Relaxed structures from a DFT study of Au on Co's site in Co (Fm-3m)

They can include metastable forms and reference structures, such as a clean host or a free molecule. Learned potentials proposed many of the starting structures, and made any amorphous part.

The perfect supercell (Co108, net moment 183.3 μB), relaxed in RPBE:
108
Lattice="0 -10.6665 0 -10.6665 0 0 0 0 -10.6665" pbc="T T T"
Co -7.111 -8.889 -8.889
Co -3.555 -8.889 -8.889
Co 0 -8.889 -8.889
Co -8.889 -7.111 -8.889
Co -5.333 -7.111 -8.889
Co -1.778 -7.111 -8.889
Co -7.111 -5.333 -8.889
Co -3.555 -5.333 -8.889
Co 0 -5.333 -8.889
Co -8.889 -3.555 -8.889
Co -5.333 -3.555 -8.889
Co -1.778 -3.555 -8.889
Co -7.111 -1.778 -8.889
Co -3.555 -1.778 -8.889
Co 0 -1.778 -8.889
Co -8.889 0 -8.889
Co -5.333 0 -8.889
Co -1.778 0 -8.889
Co -8.889 -8.889 -7.111
Co -5.333 -8.889 -7.111
Co -1.778 -8.889 -7.111
Co -7.111 -7.111 -7.111
Co -3.555 -7.111 -7.111
Co 0 -7.111 -7.111
Co -8.889 -5.333 -7.111
Co -5.333 -5.333 -7.111
Co -1.778 -5.333 -7.111
Co -7.111 -3.555 -7.111
Co -3.555 -3.555 -7.111
Co 0 -3.555 -7.111
Co -8.889 -1.778 -7.111
Co -5.333 -1.778 -7.111
Co -1.778 -1.778 -7.111
Co -7.111 0 -7.111
Co -3.555 0 -7.111
Co 0 0 -7.111
Co -7.111 -8.889 -5.333
Co -3.555 -8.889 -5.333
Co 0 -8.889 -5.333
Co -8.889 -7.111 -5.333
Co -5.333 -7.111 -5.333
Co -1.778 -7.111 -5.333
Co -7.111 -5.333 -5.333
Co -3.555 -5.333 -5.333
Co 0 -5.333 -5.333
Co -8.889 -3.555 -5.333
Co -5.333 -3.555 -5.333
Co -1.778 -3.555 -5.333
Co -7.111 -1.778 -5.333
Co -3.555 -1.778 -5.333
Co 0 -1.778 -5.333
Co -8.889 0 -5.333
Co -5.333 0 -5.333
Co -1.778 0 -5.333
Co -8.889 -8.889 -3.555
Co -5.333 -8.889 -3.555
Co -1.778 -8.889 -3.555
Co -7.111 -7.111 -3.555
Co -3.555 -7.111 -3.555
Co 0 -7.111 -3.555
Co -8.889 -5.333 -3.555
Co -5.333 -5.333 -3.555
Co -1.778 -5.333 -3.555
Co -7.111 -3.555 -3.555
Co -3.555 -3.555 -3.555
Co 0 -3.555 -3.555
Co -8.889 -1.778 -3.555
Co -5.333 -1.778 -3.555
Co -1.778 -1.778 -3.555
Co -7.111 0 -3.555
Co -3.555 0 -3.555
Co 0 0 -3.555
Co -7.111 -8.889 -1.778
Co -3.555 -8.889 -1.778
Co 0 -8.889 -1.778
Co -8.889 -7.111 -1.778
Co -5.333 -7.111 -1.778
Co -1.778 -7.111 -1.778
Co -7.111 -5.333 -1.778
Co -3.555 -5.333 -1.778
Co 0 -5.333 -1.778
Co -8.889 -3.555 -1.778
Co -5.333 -3.555 -1.778
Co -1.778 -3.555 -1.778
Co -7.111 -1.778 -1.778
Co -3.555 -1.778 -1.778
Co 0 -1.778 -1.778
Co -8.889 0 -1.778
Co -5.333 0 -1.778
Co -1.778 0 -1.778
Co -8.889 -8.889 0
Co -5.333 -8.889 0
Co -1.778 -8.889 0
Co -7.111 -7.111 0
Co -3.555 -7.111 0
Co 0 -7.111 0
Co -8.889 -5.333 0
Co -5.333 -5.333 0
Co -1.778 -5.333 0
Co -7.111 -3.555 0
Co -3.555 -3.555 0
Co 0 -3.555 0
Co -8.889 -1.778 0
Co -5.333 -1.778 0
Co -1.778 -1.778 0
Co -7.111 0 0
Co -3.555 0 0
Co 0 0 0

A periodic cell (AuCo107, net moment 181.2 μB), relaxed in RPBE:
108
Lattice="0 -10.6665 0 -10.6665 0 0 0 0 -10.6665" pbc="T T T"
Co -5.333 -8.889 -10.665
Co 0 -3.555 -10.665
Co -5.333 -10.665 -8.889
Co -7.113 -8.889 -8.889
Co -3.553 -8.889 -8.889
Au 0 -8.889 -8.889
Co -5.333 -7.112 -8.889
Co -8.826 -7.048 -8.889
Co -1.84 -7.048 -8.889
Co -7.1 -5.322 -8.889
Co -3.566 -5.322 -8.889
Co 0 -5.336 -8.889
Co -8.89 -3.555 -8.889
Co -5.333 -3.555 -8.889
Co -1.776 -3.555 -8.889
Co -7.1 -1.789 -8.889
Co -3.566 -1.789 -8.889
Co 0 -1.775 -8.889
Co -8.826 -0.063 -8.889
Co -1.84 -0.063 -8.889
Co -5.333 -8.889 -7.112
Co -7.1 -7.103 -7.103
Co -3.567 -7.103 -7.103
Co -8.88 -5.322 -7.103
Co -5.333 -5.328 -7.107
Co -1.786 -5.322 -7.103
Co -7.106 -3.555 -7.107
Co -3.561 -3.555 -7.107
Co 0 -3.555 -7.112
Co -8.88 -1.789 -7.103
Co -5.333 -1.783 -7.107
Co -1.786 -1.789 -7.103
Co -7.1 -0.008 -7.103
Co -3.567 -0.008 -7.103
Co -8.826 -8.889 -7.048
Co -1.84 -8.889 -7.048
Co 0 -7.048 -7.048
Co 0 -0.063 -7.048
Co -7.1 -8.889 -5.322
Co -3.566 -8.889 -5.322
Co 0 -8.889 -5.336
Co -8.88 -7.103 -5.322
Co -5.333 -7.107 -5.328
Co -1.786 -7.103 -5.322
Co -7.108 -5.33 -5.33
Co -3.559 -5.33 -5.33
Co 0 -5.322 -5.322
Co -8.885 -3.555 -5.328
Co -5.333 -3.555 -5.332
Co -1.781 -3.555 -5.328
Co -7.108 -1.781 -5.33
Co -3.559 -1.781 -5.33
Co 0 -1.789 -5.322
Co -8.88 -0.008 -5.322
Co -5.333 -0.004 -5.328
Co -1.786 -0.008 -5.322
Co 0 -10.665 -3.555
Co -8.89 -8.889 -3.555
Co -5.333 -8.889 -3.555
Co -1.776 -8.889 -3.555
Co -7.106 -7.107 -3.555
Co -3.561 -7.107 -3.555
Co 0 -7.112 -3.555
Co -8.885 -5.328 -3.555
Co -5.333 -5.332 -3.555
Co -1.781 -5.328 -3.555
Co -7.11 -3.555 -3.555
Co -3.556 -3.555 -3.555
Co 0 -3.555 -3.555
Co -8.885 -1.783 -3.555
Co -5.333 -1.778 -3.555
Co -1.781 -1.783 -3.555
Co -7.106 -0.004 -3.555
Co -3.561 -0.004 -3.555
Co -7.1 -8.889 -1.789
Co -3.566 -8.889 -1.789
Co 0 -8.889 -1.775
Co -8.88 -7.103 -1.789
Co -5.333 -7.107 -1.783
Co -1.786 -7.103 -1.789
Co -7.108 -5.33 -1.781
Co -3.559 -5.33 -1.781
Co 0 -5.322 -1.789
Co -8.885 -3.555 -1.783
Co -5.333 -3.555 -1.778
Co -1.781 -3.555 -1.783
Co -7.108 -1.781 -1.781
Co -3.559 -1.781 -1.781
Co 0 -1.789 -1.789
Co -8.88 -0.008 -1.789
Co -5.333 -0.004 -1.783
Co -1.786 -0.008 -1.789
Co -8.826 -8.889 -0.063
Co -1.84 -8.889 -0.063
Co 0 -7.048 -0.063
Co 0 -0.063 -0.063
Co -7.1 -7.103 -0.008
Co -3.567 -7.103 -0.008
Co -8.88 -5.322 -0.008
Co -5.333 -5.328 -0.004
Co -1.786 -5.322 -0.008
Co -7.106 -3.555 -0.004
Co -3.561 -3.555 -0.004
Co -8.88 -1.789 -0.008
Co -5.333 -1.783 -0.004
Co -1.786 -1.789 -0.008
Co -7.1 -0.008 -0.008
Co -3.567 -0.008 -0.008

The perfect supercell (Co108, net moment 174.2 μB), relaxed in PBEsol:
108
Lattice="0 -10.3999 0 -10.3999 0 0 0 0 -10.3999" pbc="T T T"
Co -6.933 -8.667 -8.667
Co -3.467 -8.667 -8.667
Co 0 -8.667 -8.667
Co -8.667 -6.933 -8.667
Co -5.2 -6.933 -8.667
Co -1.733 -6.933 -8.667
Co -6.933 -5.2 -8.667
Co -3.467 -5.2 -8.667
Co 0 -5.2 -8.667
Co -8.667 -3.467 -8.667
Co -5.2 -3.467 -8.667
Co -1.733 -3.467 -8.667
Co -6.933 -1.733 -8.667
Co -3.467 -1.733 -8.667
Co 0 -1.733 -8.667
Co -8.667 0 -8.667
Co -5.2 0 -8.667
Co -1.733 0 -8.667
Co -8.667 -8.667 -6.933
Co -5.2 -8.667 -6.933
Co -1.733 -8.667 -6.933
Co -6.933 -6.933 -6.933
Co -3.467 -6.933 -6.933
Co 0 -6.933 -6.933
Co -8.667 -5.2 -6.933
Co -5.2 -5.2 -6.933
Co -1.733 -5.2 -6.933
Co -6.933 -3.467 -6.933
Co -3.467 -3.467 -6.933
Co 0 -3.467 -6.933
Co -8.667 -1.733 -6.933
Co -5.2 -1.733 -6.933
Co -1.733 -1.733 -6.933
Co -6.933 0 -6.933
Co -3.467 0 -6.933
Co 0 0 -6.933
Co -6.933 -8.667 -5.2
Co -3.467 -8.667 -5.2
Co 0 -8.667 -5.2
Co -8.667 -6.933 -5.2
Co -5.2 -6.933 -5.2
Co -1.733 -6.933 -5.2
Co -6.933 -5.2 -5.2
Co -3.467 -5.2 -5.2
Co 0 -5.2 -5.2
Co -8.667 -3.467 -5.2
Co -5.2 -3.467 -5.2
Co -1.733 -3.467 -5.2
Co -6.933 -1.733 -5.2
Co -3.467 -1.733 -5.2
Co 0 -1.733 -5.2
Co -8.667 0 -5.2
Co -5.2 0 -5.2
Co -1.733 0 -5.2
Co -8.667 -8.667 -3.467
Co -5.2 -8.667 -3.467
Co -1.733 -8.667 -3.467
Co -6.933 -6.933 -3.467
Co -3.467 -6.933 -3.467
Co 0 -6.933 -3.467
Co -8.667 -5.2 -3.467
Co -5.2 -5.2 -3.467
Co -1.733 -5.2 -3.467
Co -6.933 -3.467 -3.467
Co -3.467 -3.467 -3.467
Co 0 -3.467 -3.467
Co -8.667 -1.733 -3.467
Co -5.2 -1.733 -3.467
Co -1.733 -1.733 -3.467
Co -6.933 0 -3.467
Co -3.467 0 -3.467
Co 0 0 -3.467
Co -6.933 -8.667 -1.733
Co -3.467 -8.667 -1.733
Co 0 -8.667 -1.733
Co -8.667 -6.933 -1.733
Co -5.2 -6.933 -1.733
Co -1.733 -6.933 -1.733
Co -6.933 -5.2 -1.733
Co -3.467 -5.2 -1.733
Co 0 -5.2 -1.733
Co -8.667 -3.467 -1.733
Co -5.2 -3.467 -1.733
Co -1.733 -3.467 -1.733
Co -6.933 -1.733 -1.733
Co -3.467 -1.733 -1.733
Co 0 -1.733 -1.733
Co -8.667 0 -1.733
Co -5.2 0 -1.733
Co -1.733 0 -1.733
Co -8.667 -8.667 0
Co -5.2 -8.667 0
Co -1.733 -8.667 0
Co -6.933 -6.933 0
Co -3.467 -6.933 0
Co 0 -6.933 0
Co -8.667 -5.2 0
Co -5.2 -5.2 0
Co -1.733 -5.2 0
Co -6.933 -3.467 0
Co -3.467 -3.467 0
Co 0 -3.467 0
Co -8.667 -1.733 0
Co -5.2 -1.733 0
Co -1.733 -1.733 0
Co -6.933 0 0
Co -3.467 0 0
Co 0 0 0

A periodic cell (AuCo107, net moment 172.2 μB), relaxed in PBEsol:
108
Lattice="0 -10.3999 0 -10.3999 0 0 0 0 -10.3999" pbc="T T T"
Co -6.935 -8.667 -8.667
Co -3.465 -8.667 -8.667
Au 0 -8.667 -8.667
Co -8.606 -6.873 -8.667
Co -5.2 -6.934 -8.667
Co -1.794 -6.873 -8.667
Co -6.922 -5.189 -8.667
Co -3.477 -5.189 -8.667
Co 0 -5.202 -8.667
Co -8.668 -3.467 -8.667
Co -5.2 -3.467 -8.667
Co -1.732 -3.467 -8.667
Co -6.922 -1.744 -8.667
Co -3.477 -1.744 -8.667
Co 0 -1.731 -8.667
Co -8.606 -0.06 -8.667
Co -1.794 -0.06 -8.667
Co -5.2 0.001 -8.667
Co -8.606 -8.667 -6.873
Co -5.2 -8.667 -6.934
Co -1.794 -8.667 -6.873
Co -6.922 -6.925 -6.925
Co -3.478 -6.925 -6.925
Co 0 -6.873 -6.873
Co -8.659 -5.189 -6.925
Co -5.2 -5.195 -6.93
Co -1.741 -5.189 -6.925
Co -6.928 -3.467 -6.93
Co -3.472 -3.467 -6.93
Co 0 -3.467 -6.934
Co -8.659 -1.745 -6.925
Co -5.2 -1.739 -6.93
Co -1.741 -1.745 -6.925
Co 0 -0.06 -6.873
Co -6.922 -0.008 -6.925
Co -3.478 -0.008 -6.925
Co -6.922 -8.667 -5.189
Co -3.477 -8.667 -5.189
Co 0 -8.667 -5.202
Co -8.659 -6.925 -5.189
Co -5.2 -6.93 -5.195
Co -1.741 -6.925 -5.189
Co -6.93 -5.197 -5.197
Co -3.47 -5.197 -5.197
Co 0 -5.189 -5.189
Co -8.663 -3.467 -5.195
Co -5.2 -3.467 -5.2
Co -1.737 -3.467 -5.195
Co -6.93 -1.737 -5.197
Co -3.47 -1.737 -5.197
Co 0 -1.744 -5.189
Co -8.659 -0.008 -5.189
Co -5.2 -0.003 -5.195
Co -1.741 -0.008 -5.189
Co -8.668 -8.667 -3.467
Co -5.2 -8.667 -3.467
Co -1.732 -8.667 -3.467
Co -6.928 -6.93 -3.467
Co -3.472 -6.93 -3.467
Co 0 -6.934 -3.467
Co -8.663 -5.195 -3.467
Co -5.2 -5.2 -3.467
Co -1.737 -5.195 -3.467
Co -6.933 -3.467 -3.467
Co -3.467 -3.467 -3.467
Co 0 -3.467 -3.467
Co -8.663 -1.739 -3.467
Co -5.2 -1.734 -3.467
Co -1.737 -1.739 -3.467
Co -6.928 -0.003 -3.467
Co -3.472 -0.003 -3.467
Co 0 0.001 -3.467
Co -6.922 -8.667 -1.744
Co -3.477 -8.667 -1.744
Co 0 -8.667 -1.731
Co -8.659 -6.925 -1.745
Co -5.2 -6.93 -1.739
Co -1.741 -6.925 -1.745
Co -6.93 -5.197 -1.737
Co -3.47 -5.197 -1.737
Co 0 -5.189 -1.744
Co -8.663 -3.467 -1.739
Co -5.2 -3.467 -1.734
Co -1.737 -3.467 -1.739
Co -6.93 -1.737 -1.737
Co -3.47 -1.737 -1.737
Co 0 -1.744 -1.744
Co -8.659 -0.008 -1.745
Co -5.2 -0.003 -1.739
Co -1.741 -0.008 -1.745
Co -8.606 -8.667 -0.06
Co -1.794 -8.667 -0.06
Co 0 -6.873 -0.06
Co 0 -0.06 -0.06
Co -5.2 -8.667 0.001
Co -6.922 -6.925 -0.008
Co -3.478 -6.925 -0.008
Co -8.659 -5.189 -0.008
Co -5.2 -5.195 -0.003
Co -1.741 -5.189 -0.008
Co -6.928 -3.467 -0.003
Co -3.472 -3.467 -0.003
Co 0 -3.467 0.001
Co -8.659 -1.745 -0.008
Co -5.2 -1.739 -0.003
Co -1.741 -1.745 -0.008
Co -6.922 -0.008 -0.008
Co -3.478 -0.008 -0.008
